Relaxed structures from a DFT study of Ce in place of Hf at the 180° domain wall on (010) in polar orthorhombic (Pca21) HfO2

They can include metastable forms and reference structures, such as a clean host or a free molecule. Learned potentials proposed many of the starting structures, and made any amorphous part.

The defect with the wall at one place (CeHf71O144), relaxed in r2SCAN+rVV10:
216
Lattice="5.0433 5.2312 0 -5.0433 5.2312 0 -0.0006 0.0002 45.3435" pbc="T T T"
O -1.271 1.547 0.008
O 1.258 3.766 0.01
O -1.264 4.077 0.011
O 3.78 4.077 0.011
O -3.792 6.296 0.008
O 1.251 6.296 0.008
O -1.271 6.778 0.008
O 1.258 8.997 0.01
Hf 0.069 2.524 1.219
Hf -2.453 5.32 1.22
Hf 2.591 5.32 1.22
Hf 0.069 7.755 1.219
O 1.795 1.889 2.24
O -0.726 5.955 2.24
O 4.317 5.955 2.24
O 1.795 7.12 2.24
O -0.796 3.372 2.833
O -3.318 4.472 2.833
O 1.725 4.472 2.833
O -0.796 8.604 2.833
Hf -2.527 2.765 3.884
Hf 2.516 2.765 3.884
Hf -0.005 5.079 3.884
Hf -0.005 10.31 3.884
O -1.251 1.413 4.87
O -3.772 6.431 4.87
O 1.271 6.431 4.87
O -1.251 6.644 4.87
O 1.272 3.824 5.244
O -1.25 4.02 5.244
O 3.793 4.02 5.244
O 1.272 9.055 5.244
Hf 0.011 2.451 6.226
Hf -2.511 5.392 6.226
Hf 2.532 5.392 6.226
Hf 0.01 7.683 6.226
O 1.828 1.917 7.215
O -0.694 5.926 7.215
O 4.349 5.926 7.215
O 1.827 7.149 7.215
O -0.691 3.311 7.917
O -3.213 4.533 7.917
O 1.83 4.533 7.917
O -0.692 8.542 7.917
Hf -2.507 2.777 8.902
Hf 2.537 2.777 8.902
Hf 0.015 5.067 8.902
Hf 0.015 10.298 8.902
O -1.245 1.405 9.889
O -3.766 6.439 9.889
O 1.277 6.439 9.889
O -1.245 6.636 9.889
O 1.279 3.815 10.262
O -1.243 4.029 10.262
O 3.801 4.029 10.262
O 1.279 9.046 10.262
Hf 0.003 2.463 11.244
Hf -2.518 5.381 11.244
Hf 2.525 5.381 11.244
Hf 0.003 7.694 11.244
O 1.732 1.854 12.302
O -0.79 5.99 12.302
O 4.253 5.99 12.302
O 1.732 7.085 12.302
O -0.711 3.34 12.892
O -3.232 4.504 12.892
O 1.811 4.504 12.892
O -0.711 8.572 12.892
Hf -2.434 2.704 13.908
Hf -4.956 5.141 13.908
Hf 0.087 5.141 13.908
Hf -2.434 7.935 13.908
O -1.254 1.463 15.125
O 1.273 3.682 15.123
O -1.248 4.163 15.123
O 3.795 4.163 15.122
O -3.776 6.382 15.126
O 1.267 6.382 15.126
O -1.254 6.694 15.125
O 1.273 8.913 15.123
Hf -0.065 2.705 16.334
Hf -2.586 5.14 16.334
Hf 2.457 5.14 16.334
Hf -0.065 7.936 16.334
O -1.792 3.339 17.353
O -4.314 4.506 17.352
O 0.731 4.506 17.354
O -1.792 8.57 17.353
O 0.804 1.858 17.949
O -1.718 5.987 17.949
O 3.326 5.987 17.949
O 0.804 7.089 17.949
Hf 0.017 0.151 18.998
Hf 0.017 5.383 19
Hf -2.505 7.694 18.999
Hf 2.539 7.693 18.999
O 1.265 3.818 19.984
O -1.258 4.026 19.982
O 3.785 4.027 19.98
O 1.265 9.05 19.979
O -1.258 1.401 20.362
O -3.779 6.443 20.359
O 1.264 6.441 20.36
O -1.258 6.634 20.36
Hf 0.004 2.777 21.338
Hf -2.521 5.065 21.339
Hf 2.528 5.066 21.341
Hf 0.004 8.014 21.337
O -1.824 3.304 22.317
O -4.352 4.547 22.313
O 0.702 4.537 22.323
O -1.823 8.534 22.319
O 0.7 1.924 23.039
O -1.813 5.921 23.038
O 3.225 5.912 23.046
O 0.711 7.152 23.029
Hf 0.02 0.162 24.03
Hf 0.016 5.408 24.007
Hf -2.514 7.676 24.017
Hf 2.544 7.674 24.017
O 1.287 9.072 24.939
O 1.279 3.849 24.986
O -1.235 4 24.969
O 3.796 3.991 24.995
O -1.251 1.381 25.406
O -3.763 6.463 25.382
O 1.266 6.47 25.388
O -1.25 6.629 25.39
Hf 0.003 2.804 26.347
Hf -2.467 5.066 26.338
Hf 2.505 5.057 26.342
Hf 0.021 8.011 26.339
O -4.268 4.531 27.221
O 0.664 4.585 27.316
O -1.809 3.322 27.357
O -1.745 8.629 27.426
O 0.746 1.996 28.03
O -1.86 5.939 28.076
O 3.045 5.988 28.052
O 0.623 7.224 28.111
Ce -0.052 0.111 29.001
Hf -0.013 5.407 29.064
Hf -2.52 7.681 29.095
Hf 2.486 7.708 29.079
O 1.224 3.858 30.023
O -1.285 4.021 30.041
O 3.705 3.946 30.142
O 1.268 9.011 30.143
O 1.227 6.442 30.445
O -1.327 1.423 30.476
O -3.764 6.527 30.511
O -1.268 6.6 30.451
Hf -0.018 2.792 31.421
Hf -2.539 5.064 31.439
Hf 2.471 5.068 31.452
Hf -0.033 7.988 31.463
O -1.839 3.318 32.428
O -4.382 4.547 32.417
O 0.663 4.545 32.411
O 3.185 3.305 32.451
O 0.652 1.937 33.149
O -1.845 5.925 33.139
O 3.184 5.921 33.143
O 0.682 7.148 33.146
Hf -0.025 0.17 34.116
Hf -0.023 5.397 34.129
Hf -2.552 7.674 34.129
Hf 2.51 7.682 34.121
O 1.236 3.842 35.087
O -1.283 4.008 35.092
O 3.76 4.009 35.092
O 1.239 9.07 35.083
O -1.286 1.394 35.492
O -3.809 6.451 35.494
O 1.237 6.455 35.493
O -1.283 6.62 35.49
Hf -0.02 8.015 36.45
Hf -0.021 2.782 36.455
Hf -2.545 5.061 36.454
Hf 2.502 5.063 36.453
O -1.847 3.306 37.439
O -4.368 4.535 37.439
O 0.676 4.536 37.439
O -1.848 8.537 37.438
O 0.669 1.923 38.153
O -1.853 5.919 38.152
O 3.192 5.92 38.152
O 0.668 7.155 38.152
Hf -0.027 0.163 39.132
Hf -0.027 5.395 39.131
Hf -2.548 7.681 39.131
Hf 2.494 7.68 39.131
O 1.236 3.825 40.115
O -1.286 4.018 40.115
O 3.758 4.018 40.116
O 1.236 9.056 40.116
O -1.288 1.412 40.492
O -3.809 6.431 40.493
O 1.234 6.431 40.492
O -1.288 6.643 40.492
Hf -0.01 2.765 41.472
Hf -2.531 5.078 41.472
Hf 2.511 5.077 41.472
Hf -0.01 7.997 41.472
O -1.739 3.373 42.528
O -4.261 4.47 42.528
O 0.783 4.47 42.528
O -1.739 8.604 42.528
O 0.707 1.889 43.121
O -1.814 5.953 43.121
O 3.229 5.953 43.121
O 0.708 7.12 43.121
Hf -0.088 5.32 44.137
Hf 4.955 5.32 44.137
Hf -2.61 7.754 44.136
Hf 2.433 7.754 44.136

The defect with the wall at one place (CeHf71O144), relaxed in r2SCAN+rVV10:
216
Lattice="5.0433 5.2312 0 -5.0433 5.2312 0 -0.0006 0.0002 45.3435" pbc="T T T"
Hf 0.02 2.527 1.198
Hf -2.502 5.322 1.199
Hf 2.541 5.322 1.199
Hf 0.02 7.758 1.198
O 1.745 1.892 2.217
O -0.777 5.957 2.218
O 4.268 5.957 2.216
O 1.746 7.123 2.217
O -0.852 3.374 2.811
O -3.374 4.474 2.812
O 1.67 4.474 2.812
O -0.851 8.605 2.811
Hf -2.584 2.769 3.863
Hf 2.459 2.767 3.863
Hf -0.063 5.079 3.864
Hf -0.063 10.31 3.862
O -1.311 1.412 4.843
O -3.831 6.434 4.844
O 1.212 6.435 4.846
O -1.311 6.643 4.848
O 1.212 3.827 5.224
O -1.31 4.02 5.223
O 3.734 4.018 5.222
O 1.212 9.06 5.225
Hf -0.05 2.448 6.202
Hf -2.574 5.395 6.205
Hf 2.475 5.396 6.203
Hf -0.05 7.684 6.202
O 1.777 1.927 7.184
O -0.748 5.924 7.187
O 4.306 5.913 7.177
O 1.778 7.157 7.181
O -0.758 3.309 7.892
O -3.272 4.549 7.91
O 1.766 4.539 7.901
O -0.747 8.537 7.903
Hf -2.591 2.787 8.881
Hf 2.466 2.784 8.881
Hf -0.063 5.052 8.871
Hf -0.067 10.299 8.893
O -1.334 1.388 9.803
O 1.188 6.46 9.833
O -1.326 6.611 9.85
O -3.843 6.469 9.861
O 3.716 3.998 10.246
O 1.203 3.832 10.254
O -1.313 3.989 10.253
O 1.204 9.08 10.271
Hf -0.068 2.448 11.204
Hf -2.552 5.403 11.207
Hf 2.42 5.394 11.202
Hf -0.05 7.656 11.212
O 4.221 5.93 12.086
O -0.71 5.875 12.18
O 1.762 7.138 12.221
O 1.698 1.83 12.291
O -3.091 4.472 12.917
O 1.813 4.522 12.94
O -0.793 8.465 12.895
O -0.669 3.236 12.976
Hf -2.533 2.752 13.944
Hf -0.034 5.053 13.929
Ce 0.006 10.35 13.866
Hf 2.474 2.78 13.96
O 1.238 6.438 14.906
O -1.27 6.603 14.886
O -1.315 1.449 15.008
O -3.752 6.514 15.007
O 1.221 3.86 15.316
O -1.274 4.018 15.31
O 1.28 9.037 15.34
O 3.717 3.934 15.375
Hf -0.015 2.473 16.328
Hf -2.518 5.393 16.317
Hf 2.492 5.396 16.303
Hf -0.029 7.669 16.286
O 1.812 1.925 17.315
O -0.71 5.916 17.275
O 4.335 5.914 17.282
O 1.792 7.143 17.293
O -0.73 3.314 18.011
O -3.231 4.54 18.007
O 1.798 4.537 18.004
O -0.7 8.525 18.013
Hf -2.558 2.779 18.986
Hf 2.505 2.788 18.993
Hf -0.025 5.064 18.994
Hf -0.022 10.291 18.98
O -1.287 1.392 19.947
O -3.808 6.453 19.956
O 1.235 6.454 19.956
O -1.283 6.619 19.951
O 1.235 3.842 20.355
O -1.285 4.007 20.358
O 3.761 4.011 20.358
O 1.238 9.068 20.356
Hf -0.028 2.447 21.314
Hf -2.55 5.398 21.317
Hf 2.497 5.401 21.318
Hf -0.027 7.68 21.319
O 1.8 1.925 22.302
O -0.724 5.926 22.303
O 4.32 5.926 22.303
O 1.799 7.156 22.303
O -0.716 3.307 23.016
O -3.24 4.543 23.017
O 1.805 4.543 23.017
O -0.717 8.539 23.017
Hf -2.543 2.783 23.996
Hf 2.499 2.782 23.995
Hf -0.021 5.068 23.995
Hf -0.022 10.3 23.996
O -1.285 1.406 24.98
O -3.806 6.445 24.98
O 1.237 6.445 24.98
O -1.285 6.637 24.98
O 1.239 3.82 25.357
O -1.283 4.032 25.357
O 3.761 4.032 25.357
O 1.239 9.051 25.357
Hf -0.039 2.467 26.337
Hf -2.56 5.386 26.337
Hf 2.483 5.386 26.336
Hf -0.039 7.698 26.336
O 1.69 1.859 27.392
O -0.831 5.994 27.392
O 4.212 5.994 27.392
O 1.69 7.09 27.392
O -0.756 3.343 27.985
O -3.277 4.51 27.985
O 1.766 4.51 27.985
O -0.755 8.574 27.985
Hf -2.483 2.71 29.001
Hf 2.561 2.71 29.001
Hf 0.039 5.144 29.001
Hf 0.039 10.375 29.001
O -1.303 1.468 30.217
O 1.223 3.687 30.216
O -1.299 4.168 30.216
O 3.744 4.168 30.216
O -3.825 6.387 30.217
O 1.219 6.387 30.217
O -1.303 6.699 30.217
O 1.223 8.918 30.216
Hf -0.117 2.71 31.427
Hf -2.639 5.145 31.427
Hf 2.404 5.145 31.427
Hf -0.117 7.941 31.427
O -1.842 3.345 32.448
O 3.201 3.346 32.448
O 0.679 4.51 32.447
O 0.679 9.741 32.448
O 0.75 1.861 33.04
O -1.772 5.995 33.04
O 3.271 5.995 33.04
O 0.75 7.092 33.04
Hf -0.042 0.155 34.092
Hf -0.042 5.387 34.092
Hf -2.564 7.7 34.092
Hf 2.479 7.701 34.091
O 1.203 3.821 35.077
O -1.318 4.035 35.077
O 3.725 4.035 35.078
O 1.203 9.052 35.077
O -1.319 1.411 35.451
O -3.841 6.445 35.451
O 1.202 6.445 35.451
O -1.319 6.642 35.451
Hf -0.058 2.783 36.434
Hf -2.58 5.073 36.434
Hf 2.464 5.073 36.434
Hf -0.058 8.014 36.434
O -1.874 3.317 37.423
O 3.169 3.317 37.423
O 0.647 4.539 37.423
O 0.647 9.77 37.423
O 0.644 1.923 38.125
O -1.877 5.932 38.124
O 3.166 5.932 38.125
O 0.644 7.155 38.125
Hf -0.062 0.167 39.11
Hf -0.062 5.398 39.11
Hf -2.583 7.689 39.11
Hf 2.46 7.689 39.11
O 1.198 3.829 40.096
O -1.323 4.026 40.096
O 3.72 4.026 40.096
O 1.198 9.06 40.096
O -1.325 1.419 40.47
O -3.847 6.436 40.47
O 1.196 6.436 40.47
O -1.325 6.65 40.47
Hf -0.049 2.771 41.452
Hf -2.571 5.083 41.452
Hf 2.472 5.083 41.452
Hf -0.049 8.002 41.452
O -1.778 3.379 42.509
O -4.299 4.474 42.509
O 0.744 4.474 42.509
O -1.778 8.611 42.509
O 0.665 1.892 43.099
O -1.856 5.96 43.099
O 3.187 5.961 43.099
O 0.665 7.124 43.099
Hf 2.389 2.529 44.116
Hf -0.133 5.323 44.116
Hf 4.91 5.323 44.116
Hf 2.389 7.76 44.115
O -1.319 1.55 45.33
O 1.208 3.77 45.332
O -1.313 4.082 45.333
O 3.73 4.081 45.332
O -3.84 6.301 45.33
O 1.203 6.301 45.33
O -1.319 6.781 45.331
O 1.208 9.001 45.333

The defect with the wall at one place (CeHf71O144), relaxed in r2SCAN+rVV10:
216
Lattice="5.0433 5.2312 0 -5.0433 5.2312 0 -0.0006 0.0002 45.3435" pbc="T T T"
O -1.271 1.546 -0.002
O 1.255 3.765 -0.001
O -1.266 4.077 0
O 3.777 4.077 0
O -3.792 6.296 -0.002
O 1.251 6.296 -0.002
O -1.271 6.777 -0.002
O 1.255 8.996 -0.001
Hf 0.069 2.523 1.209
Hf -2.452 5.319 1.209
Hf 2.591 5.319 1.209
Hf 0.069 7.754 1.209
O 1.795 1.888 2.229
O -0.727 5.954 2.229
O 4.316 5.954 2.229
O 1.795 7.119 2.229
O -0.798 3.372 2.822
O -3.319 4.47 2.822
O 1.724 4.47 2.822
O -0.798 8.603 2.822
Hf -2.527 2.764 3.873
Hf 2.516 2.764 3.873
Hf -0.006 5.078 3.873
Hf -0.006 10.309 3.873
O -1.251 1.412 4.859
O -3.773 6.43 4.859
O 1.271 6.43 4.859
O -1.251 6.644 4.859
O 1.272 3.823 5.233
O -1.25 4.019 5.233
O 3.793 4.019 5.233
O 1.272 9.054 5.233
Hf 0.011 2.45 6.215
Hf -2.511 5.392 6.215
Hf 2.532 5.392 6.215
Hf 0.011 7.682 6.215
O 1.828 1.917 7.204
O -0.694 5.926 7.204
O 4.349 5.926 7.205
O 1.828 7.148 7.205
O -0.691 3.31 7.906
O -3.212 4.532 7.906
O 1.831 4.532 7.906
O -0.691 8.542 7.906
Hf -2.506 2.776 8.891
Hf 2.538 2.776 8.891
Hf 0.016 5.067 8.891
Hf 0.016 10.298 8.891
O -1.243 1.405 9.878
O -3.765 6.439 9.878
O 1.278 6.438 9.878
O -1.243 6.636 9.877
O 1.281 3.814 10.251
O -1.241 4.029 10.252
O 3.802 4.029 10.251
O 1.28 9.046 10.251
Hf 0.005 2.463 11.233
Hf -2.516 5.381 11.232
Hf 2.526 5.381 11.233
Hf 0.005 7.694 11.233
O 1.733 1.853 12.291
O -0.788 5.99 12.291
O 4.254 5.992 12.292
O 1.733 7.084 12.291
O -0.707 3.341 12.881
O -3.23 4.502 12.878
O 1.813 4.503 12.88
O -0.708 8.572 12.879
Hf -2.43 2.703 13.896
Hf -4.951 5.141 13.895
Hf 0.091 5.142 13.898
Hf -2.432 7.935 13.897
O -1.248 1.463 15.118
O 1.278 3.684 15.114
O -1.244 4.164 15.111
O 3.799 4.164 15.109
O -3.769 6.384 15.11
O 1.275 6.382 15.113
O -1.247 6.696 15.114
O 1.279 8.914 15.109
Hf -0.06 2.704 16.322
Hf -2.585 5.141 16.323
Hf 2.466 5.142 16.324
Hf -0.06 7.94 16.322
O -1.788 3.338 17.338
O -4.318 4.516 17.331
O 0.738 4.503 17.346
O -1.787 8.568 17.34
O 0.805 1.859 17.939
O -1.71 5.987 17.94
O 3.329 5.977 17.948
O 0.817 7.087 17.929
Hf 0.029 0.145 19
Hf 0.026 5.392 18.977
Hf -2.505 7.695 18.987
Hf 2.553 7.691 18.987
O 1.282 9.05 19.93
O 1.277 3.829 19.979
O -1.238 4.024 19.961
O 3.793 4.014 19.988
O -3.765 6.449 20.342
O -1.253 1.396 20.369
O 1.262 6.458 20.351
O -1.254 6.644 20.354
Hf -0.001 2.801 21.332
Hf -2.47 5.077 21.322
Hf 2.502 5.064 21.326
Hf 0.018 8.008 21.323
O -4.263 4.529 22.207
O -1.802 3.33 22.344
O 0.672 4.583 22.304
O -1.737 8.636 22.415
O 0.761 1.991 23.003
O 3.061 5.998 23.026
O -1.846 5.946 23.051
O 0.636 7.221 23.088
Ce -0.047 0.11 23.983
Hf -0.007 5.407 24.047
Hf -2.514 7.683 24.077
Hf 2.492 7.712 24.06
O 1.228 3.857 25.006
O -1.28 4.025 25.026
O 3.709 3.949 25.127
O 1.272 9.011 25.126
O 1.233 6.442 25.427
O -1.263 6.603 25.432
O -1.322 1.425 25.457
O -3.76 6.528 25.492
Hf -0.013 2.792 26.403
Hf -2.535 5.065 26.423
Hf 2.475 5.069 26.435
Hf -0.028 7.988 26.446
O -1.836 3.318 27.41
O -4.379 4.549 27.399
O 0.667 4.546 27.393
O -1.854 8.537 27.433
O 0.658 1.938 28.132
O -1.839 5.926 28.122
O 3.189 5.922 28.126
O 0.688 7.149 28.129
Hf -0.019 0.172 29.099
Hf -0.017 5.399 29.112
Hf -2.546 7.675 29.112
Hf 2.516 7.682 29.104
O 1.241 3.845 30.067
O -1.277 4.008 30.072
O 3.766 4.008 30.073
O 1.245 9.072 30.063
O -1.279 1.393 30.475
O -3.803 6.454 30.478
O 1.243 6.458 30.477
O -1.277 6.618 30.474
Hf -0.017 2.785 31.436
Hf -2.54 5.06 31.436
Hf 2.506 5.063 31.434
Hf -0.015 8.018 31.431
O -1.852 3.301 32.414
O -4.372 4.542 32.414
O 0.671 4.543 32.414
O -1.853 8.532 32.413
O 0.67 1.928 33.14
O -1.852 5.916 33.14
O 3.193 5.916 33.139
O 0.669 7.16 33.139
Hf -0.015 0.169 34.116
Hf -0.016 5.401 34.115
Hf -2.537 7.676 34.115
Hf 2.505 7.675 34.115
O 1.245 3.84 35.077
O -1.276 4.004 35.077
O 3.767 4.004 35.077
O 1.245 9.071 35.078
O -1.278 1.389 35.484
O -3.799 6.455 35.484
O 1.244 6.455 35.484
O -1.278 6.621 35.484
Hf -0.014 2.783 36.442
Hf -2.535 5.061 36.443
Hf 2.507 5.061 36.443
Hf -0.014 8.014 36.443
O -1.841 3.306 37.428
O -4.363 4.538 37.428
O 0.68 4.538 37.428
O -1.841 8.538 37.428
O 0.673 1.925 38.143
O -1.849 5.919 38.143
O 3.194 5.919 38.143
O 0.673 7.156 38.143
Hf -0.023 0.163 39.121
Hf -0.023 5.394 39.121
Hf -2.544 7.68 39.121
Hf 2.499 7.68 39.121
O 1.24 3.825 40.105
O -1.282 4.018 40.105
O 3.761 4.018 40.105
O 1.24 9.057 40.105
O -1.284 1.412 40.482
O -3.806 6.431 40.482
O 1.238 6.431 40.482
O -1.284 6.643 40.482
Hf -0.007 2.765 41.462
Hf -2.528 5.077 41.462
Hf 2.515 5.077 41.462
Hf -0.007 7.997 41.462
O -1.735 3.373 42.519
O -4.257 4.469 42.518
O 0.786 4.469 42.518
O -1.735 8.604 42.518
O 0.709 1.888 43.11
O -1.813 5.954 43.11
O 3.231 5.954 43.11
O 0.709 7.119 43.11
Hf -0.087 5.319 44.126
Hf 4.956 5.319 44.126
Hf -2.609 7.754 44.126
Hf 2.434 7.754 44.126

The defect with the wall at one place (CeHf71O144), relaxed in r2SCAN+rVV10:
216
Lattice="5.0433 5.2312 0 -5.0433 5.2312 0 -0.0006 0.0002 45.3435" pbc="T T T"
O -1.268 1.543 -0.001
O 1.26 3.762 0.004
O -1.268 6.774 -0.001
O 1.26 8.993 0.004
Hf 0.076 2.515 1.209
Hf -2.45 5.312 1.207
Hf 2.594 5.312 1.207
Hf 0.076 7.746 1.209
O 1.801 1.878 2.228
O -0.719 5.941 2.226
O 4.324 5.941 2.226
O 1.801 7.109 2.228
O -0.791 3.359 2.822
O -3.311 4.46 2.822
O 1.732 4.46 2.822
O -0.791 8.59 2.822
Hf -2.522 2.753 3.873
Hf 2.521 2.753 3.873
Hf 0 5.066 3.872
Hf 0 10.297 3.872
O -1.246 1.398 4.855
O -3.767 6.419 4.856
O 1.276 6.419 4.856
O -1.246 6.629 4.855
O 1.277 3.812 5.233
O -1.244 4.004 5.233
O 3.799 4.004 5.233
O 1.277 9.044 5.233
Hf 0.018 2.435 6.212
Hf -2.504 5.38 6.213
Hf 2.539 5.38 6.213
Hf 0.017 7.666 6.212
O -0.677 5.904 7.195
O 4.366 5.905 7.195
O -3.2 7.14 7.195
O 1.843 7.14 7.195
O -0.681 3.29 7.909
O -3.202 4.522 7.909
O 1.841 4.522 7.909
O -0.681 8.521 7.909
Hf -2.507 2.765 8.891
Hf 2.536 2.766 8.891
Hf 0.014 5.044 8.89
Hf 0.014 10.276 8.89
O -1.244 1.373 9.855
O -3.766 6.436 9.854
O 1.278 6.435 9.854
O -1.244 6.604 9.854
O 1.279 3.82 10.259
O -1.242 3.988 10.259
O 3.801 3.988 10.258
O 1.279 9.051 10.258
Hf 0.018 2.427 11.219
Hf -2.505 5.38 11.218
Hf 2.538 5.379 11.219
Hf 0.017 7.657 11.217
O -0.676 5.902 12.205
O 4.366 5.903 12.204
O -3.197 7.135 12.203
O 1.844 7.133 12.205
O -0.666 3.283 12.92
O -3.189 4.517 12.916
O 1.856 4.519 12.92
O -0.67 8.515 12.917
Hf -2.491 2.756 13.897
Hf 2.552 2.757 13.897
Hf 0.031 5.046 13.898
Hf 0.03 10.272 13.893
O -1.232 1.377 14.884
O -3.754 6.42 14.87
O 1.293 6.418 14.885
O -1.228 6.615 14.883
O 1.294 3.797 15.26
O -1.227 4.005 15.258
O 3.816 4.005 15.26
O 1.291 9.022 15.251
Hf 0.022 2.437 16.237
Hf -2.507 5.363 16.229
Hf 2.543 5.359 16.235
Hf 0.016 7.675 16.245
O 1.761 1.839 17.273
O -0.783 5.965 17.301
O 4.268 5.966 17.299
O 1.739 7.045 17.304
O -0.681 3.317 17.887
O -3.227 4.463 17.857
O 1.834 4.469 17.893
O -0.702 8.533 17.897
Hf -2.418 2.688 18.898
Hf 0.129 5.121 18.878
Hf -2.443 7.906 18.916
Hf 0.109 10.336 18.901
O -3.724 6.364 20.023
O -1.232 1.477 20.146
O -1.233 4.181 20.096
O 3.799 4.15 20.132
O 1.28 6.379 20.099
O 1.297 8.895 20.1
O 1.286 3.671 20.153
O -1.246 6.724 20.187
Hf -2.517 5.211 21.305
Hf 2.451 5.157 21.314
Hf -0.111 2.768 21.369
Hf -0.05 7.968 21.353
O -4.228 4.539 22.246
O -1.758 3.462 22.416
O 0.734 4.596 22.359
O 3.379 3.517 22.51
O 0.888 1.94 22.882
O 3.219 6.174 22.874
O -1.724 6.077 22.961
O 0.743 7.193 23.031
Ce -0.07 0.104 23.955
Hf -0.014 5.416 24.041
Hf -2.517 7.727 24.07
Hf 2.498 7.762 24.054
O 1.199 3.851 25.013
O -1.304 4.075 25.046
O 1.249 9.017 25.13
O 3.686 3.992 25.157
O -1.341 1.455 25.427
O 1.22 6.447 25.41
O -1.282 6.643 25.416
O -3.782 6.532 25.464
Hf -0.034 2.8 26.406
Hf -2.562 5.094 26.425
Hf 2.451 5.091 26.445
Hf -0.047 8.004 26.45
O -1.849 3.335 27.413
O 3.182 3.325 27.449
O -4.385 4.559 27.409
O 0.656 4.553 27.401
O 0.656 1.944 28.125
O -1.843 5.945 28.118
O 3.19 5.944 28.119
O 0.685 7.155 28.122
Hf -0.031 0.184 29.103
Hf -0.029 5.411 29.114
Hf -2.558 7.689 29.115
Hf 2.504 7.699 29.103
O 1.228 3.855 30.071
O -1.29 4.022 30.075
O 3.754 4.024 30.079
O 1.232 9.082 30.067
O -1.293 1.407 30.475
O -3.817 6.464 30.48
O 1.231 6.469 30.477
O -1.29 6.631 30.476
Hf -0.029 2.795 31.439
Hf -2.552 5.072 31.438
Hf 2.494 5.075 31.437
Hf -0.027 8.029 31.435
O -1.862 3.312 32.417
O 3.18 3.312 32.416
O -4.381 4.552 32.418
O 0.661 4.553 32.417
O 0.661 1.938 33.142
O -1.861 5.926 33.142
O 3.185 5.927 33.141
O 0.661 7.17 33.141
Hf -0.023 0.179 34.118
Hf -0.024 5.41 34.117
Hf -2.545 7.685 34.117
Hf 2.497 7.684 34.117
O 1.238 3.849 35.079
O -1.283 4.013 35.079
O 3.76 4.013 35.079
O 1.238 9.08 35.079
O -1.285 1.398 35.486
O -3.806 6.463 35.486
O 1.237 6.463 35.486
O -1.285 6.63 35.486
Hf -0.02 2.791 36.444
Hf -2.541 5.069 36.444
Hf 2.502 5.069 36.444
Hf -0.02 8.022 36.445
O -1.846 3.313 37.429
O -4.367 4.545 37.429
O 0.676 4.545 37.429
O -1.846 8.545 37.429
O 0.669 1.931 38.144
O -1.852 5.925 38.144
O 3.191 5.925 38.144
O 0.669 7.162 38.144
Hf -0.025 0.169 39.123
Hf -0.025 5.401 39.123
Hf -2.546 7.686 39.122
Hf 2.497 7.686 39.122
O 1.238 3.831 40.106
O -1.283 4.022 40.105
O 3.761 4.022 40.105
O 1.239 9.062 40.106
O -1.285 1.417 40.483
O -3.806 6.436 40.483
O 1.237 6.436 40.483
O -1.285 6.648 40.483
Hf -0.007 2.769 41.463
Hf -2.529 5.082 41.461
Hf 2.515 5.082 41.461
Hf -0.007 8.001 41.463
O -1.736 3.377 42.518
O -4.257 4.473 42.518
O 0.787 4.473 42.518
O -1.736 8.608 42.518
O 0.71 1.893 43.112
O -1.81 5.958 43.109
O 3.233 5.958 43.109
O 0.71 7.125 43.112
Hf -0.086 0.089 44.125
Hf -0.086 5.32 44.125
Hf -2.604 7.754 44.127
Hf 2.439 7.754 44.127
O -1.264 4.073 45.337
O 3.779 4.073 45.337
O -3.788 6.292 45.338
O 1.255 6.292 45.338
